Relaxed structures: Pnma Cd2GeAs4(100) on Fm-3m Rb2TeCl6(111)

1 cell of Cd2GeAs4(100) on 2 of Rb2TeCl6(111), with [010] along [10-1]; the film is strained by −2.4% and −3.3% in the plane and +2.9% along its normal. The learned potential PET-MAD placed the film on the substrate, for up to three pairs of terminations. DFT then relaxed up to 6 Å on each side of the interface, with the rest of the substrate held and the rest of the film rigid, and the same atoms of each slab alone.

The interface (56 As, 28 Cd, 48 Cl, 14 Ge, 16 Rb and 8 Te atoms), relaxed in r2SCAN+rVV10:
170
Lattice="7.1728 0 0 0 12.4236 0 0 0 61.44" pbc="T T F"
Cl 1.83 1.064 6.842
Cl 5.35 1.055 6.847
Cl 3.591 4.108 6.832
Cl 1.764 7.267 6.847
Cl 5.416 7.276 6.842
Cl 0.005 10.32 6.832
Rb 0.005 4.142 7.112
Rb 3.591 10.354 7.112
Te 0.007 0.001 8.251
Te 3.593 6.212 8.251
Cl 0.004 2.054 9.783
Rb 3.587 2.071 9.826
Cl 1.812 5.183 9.781
Cl 5.372 5.184 9.783
Rb 0.001 8.282 9.826
Cl 3.59 8.266 9.783
Cl 1.786 11.396 9.783
Cl 5.398 11.395 9.781
Rb 0 0 12.726
Cl 1.79 3.108 12.723
Cl 5.383 3.108 12.723
Cl 0 6.208 12.723
Rb 3.586 6.212 12.726
Cl 1.796 9.319 12.723
Cl 5.376 9.319 12.723
Cl 3.586 12.42 12.723
Te 3.586 2.071 14.19
Te 0 8.282 14.19
Cl 1.79 1.033 15.657
Cl 5.383 1.033 15.657
Rb 0 4.141 15.654
Cl 3.586 4.145 15.657
Cl 1.796 7.245 15.657
Cl 5.376 7.245 15.657
Cl 0 10.357 15.657
Rb 3.586 10.353 15.654
Cl 0 2.067 18.58
Rb 3.586 2.071 18.583
Cl 1.796 5.178 18.58
Cl 5.376 5.178 18.58
Rb 0 8.282 18.583
Cl 3.586 8.279 18.58
Cl 1.79 11.39 18.58
Cl 5.383 11.39 18.58
Te 0 4.141 20.047
Te 3.586 10.353 20.047
Rb 0 0 21.511
Cl 3.586 0.004 21.513
Cl 1.796 3.104 21.513
Cl 5.376 3.104 21.513
Cl 0 6.215 21.513
Rb 3.586 6.212 21.511
Cl 1.79 9.316 21.513
Cl 5.383 9.316 21.513
Cl 5.328 1.024 24.363
Cl 1.75 1.062 24.423
Rb 7.167 4.086 24.387
Cl 1.995 7.235 24.365
Cl 7.16 10.374 24.434
Rb 3.564 10.456 24.412
Cl 3.528 4.102 24.699
Cl 5.485 7.044 24.684
Te 7.104 0.07 25.932
Te 3.484 6.261 26.098
Cl 7.009 2.212 27.248
Cl 3.484 8.488 27.218
Rb 7.147 8.539 27.184
Rb 3.557 1.962 27.287
Cl 1.378 5.531 27.303
Cl 5.278 11.45 27.342
Cl 1.745 11.513 27.413
Cl 4.942 5.266 28.167
As 1.845 3.168 30.091
Ge 5.377 8.903 30.271
As 1.761 8.866 30.389
Cd 3.475 5.24 30.546
As 3.673 12.09 30.749
As 7.077 12.087 30.731
Cd 0.442 5.205 30.984
As 3.597 7.712 31.456
As 7.14 7.715 31.528
Ge 1.784 10.952 31.734
Cd 0.143 2.074 31.897
Cd 3.456 2.11 31.948
As 5.407 4.023 31.987
As 5.379 11.006 31.977
As 1.798 4.562 34.071
Cd 0.18 8.211 34.139
Cd 3.436 8.194 34.08
As 1.808 10.341 34.092
Ge 5.384 4.623 34.291
As 3.692 1.379 34.541
As 7.083 1.375 34.532
As 0.094 5.802 35.221
As 3.503 5.803 35.222
Ge 1.797 2.544 35.48
As 5.38 9.318 35.648
Cd 3.732 11.411 35.637
Cd 7.035 11.405 35.637
As 5.388 2.626 35.717
As 1.797 3.104 37.834
Cd 0.148 5.196 37.846
Cd 3.453 5.189 37.847
As 1.801 8.836 37.768
Ge 5.384 8.757 38.002
As 3.68 12.012 38.26
As 7.087 12.009 38.26
As 0.095 7.58 38.943
As 3.504 7.573 38.941
Ge 1.798 10.831 39.196
Cd 3.735 1.97 39.36
Cd 7.037 1.967 39.362
As 5.389 4.06 39.373
As 5.381 10.75 39.432
As 1.799 4.539 41.497
Cd 0.145 8.187 41.566
Cd 3.448 8.183 41.561
As 1.8 10.274 41.553
Ge 5.385 4.619 41.73
As 3.681 1.371 41.984
As 7.088 1.365 41.985
As 0.094 5.802 42.662
As 3.503 5.803 42.664
Ge 1.797 2.544 42.921
As 5.38 9.318 43.09
Cd 3.732 11.411 43.079
Cd 7.035 11.405 43.078
As 5.388 2.626 43.158
As 1.801 8.836 45.209
As 1.797 3.104 45.276
Cd 0.148 5.196 45.287
Cd 3.453 5.189 45.289
Ge 5.384 8.757 45.444
As 3.68 12.012 45.702
As 7.087 12.009 45.702
As 0.095 7.58 46.385
As 3.504 7.573 46.382
Ge 1.798 10.831 46.637
Cd 3.735 1.97 46.802
Cd 7.037 1.967 46.803
As 5.389 4.06 46.814
As 5.381 10.75 46.873
As 1.799 4.539 48.938
Cd 0.145 8.187 49.008
Cd 3.448 8.183 49.003
As 1.8 10.274 48.994
Ge 5.385 4.619 49.171
As 3.681 1.371 49.426
As 7.088 1.365 49.426
As 0.086 5.793 50.116
As 3.512 5.793 50.119
Ge 1.798 2.565 50.34
As 5.387 2.614 50.571
As 5.381 9.274 50.564
Cd 3.722 11.384 50.56
Cd 7.043 11.379 50.562
As 1.796 3.243 52.619
As 1.795 8.763 52.715
Cd 3.696 5.194 52.8
Cd 7.071 5.19 52.795
Ge 5.381 8.671 52.959
As 0.056 11.91 53.142
As 3.537 11.912 53.141
Cd 3.895 2.015 53.686
Cd 6.87 2.015 53.685
As 0.097 7.571 53.941
As 3.495 7.574 53.945
As 5.382 10.786 54.225
Ge 1.798 10.682 54.424
As 5.386 3.995 54.584

The strained slab of Pnma Cd2GeAs4(100) alone (56 As, 28 Cd and 14 Ge atoms), relaxed in r2SCAN+rVV10:
98
Lattice="7.1728 0 0 0 12.4236 0 0 0 38.4" pbc="T T F"
As 1.798 3.246 6.894
Ge 5.384 8.945 7.037
As 1.797 8.881 7.217
As 3.701 12.041 7.612
As 7.067 12.041 7.611
Cd 0.323 5.232 7.876
Cd 3.274 5.232 7.877
As 3.636 7.788 8.346
As 7.133 7.789 8.348
Ge 1.798 10.951 8.617
Cd 0.188 2.07 8.745
Cd 3.409 2.07 8.746
As 5.385 3.992 8.885
As 5.384 11.028 8.932
As 1.799 4.587 10.956
Cd 0.159 8.229 10.979
Cd 3.434 8.228 10.976
As 1.799 10.352 10.972
Ge 5.385 4.638 11.179
As 3.688 1.408 11.397
As 7.083 1.404 11.396
As 0.094 5.827 12.096
As 3.503 5.828 12.097
Ge 1.798 2.569 12.355
As 5.381 9.342 12.523
Cd 3.732 11.436 12.512
Cd 7.035 11.429 12.512
As 5.388 2.651 12.592
As 1.801 8.86 14.643
As 1.797 3.129 14.709
Cd 0.148 5.22 14.72
Cd 3.453 5.214 14.722
Ge 5.385 8.782 14.877
As 3.68 12.036 15.135
As 7.087 12.034 15.135
As 0.096 7.605 15.818
As 3.504 7.598 15.815
Ge 1.798 10.856 16.071
Cd 3.735 1.995 16.235
Cd 7.037 1.992 16.237
As 5.389 4.085 16.248
As 5.382 10.774 16.307
As 1.8 4.564 18.372
Cd 0.145 8.212 18.441
Cd 3.448 8.208 18.436
As 1.8 10.298 18.428
Ge 5.386 4.643 18.605
As 3.682 1.396 18.859
As 7.089 1.39 18.86
As 0.094 5.827 19.537
As 3.503 5.828 19.539
Ge 1.798 2.569 19.796
As 5.388 2.651 20.033
As 5.381 9.342 19.965
Cd 3.732 11.436 19.954
Cd 7.035 11.429 19.953
As 1.801 8.86 22.084
As 1.797 3.129 22.151
Cd 0.148 5.22 22.162
Cd 3.453 5.214 22.163
Ge 5.385 8.782 22.319
As 3.68 12.036 22.577
As 7.087 12.034 22.577
As 0.096 7.605 23.259
As 3.504 7.598 23.257
Ge 1.798 10.856 23.512
Cd 3.735 1.995 23.677
Cd 7.037 1.992 23.678
As 5.389 4.085 23.689
As 5.382 10.774 23.748
As 1.8 4.564 25.813
Cd 0.145 8.212 25.883
Cd 3.448 8.208 25.878
As 1.8 10.298 25.869
Ge 5.386 4.643 26.046
As 3.682 1.396 26.301
As 7.089 1.39 26.301
As 0.087 5.818 26.991
As 3.512 5.818 26.994
Ge 1.798 2.59 27.214
As 5.388 2.638 27.445
As 5.382 9.299 27.439
Cd 3.722 11.409 27.435
Cd 7.044 11.404 27.437
As 1.797 3.268 29.494
As 1.795 8.788 29.59
Cd 3.696 5.219 29.675
Cd 7.071 5.215 29.67
Ge 5.382 8.696 29.834
As 0.057 11.935 30.017
As 3.538 11.936 30.016
Cd 3.895 2.04 30.561
Cd 6.871 2.039 30.561
As 0.097 7.596 30.816
As 3.496 7.599 30.82
As 5.383 10.81 31.1
Ge 1.799 10.707 31.298
As 5.387 4.019 31.459
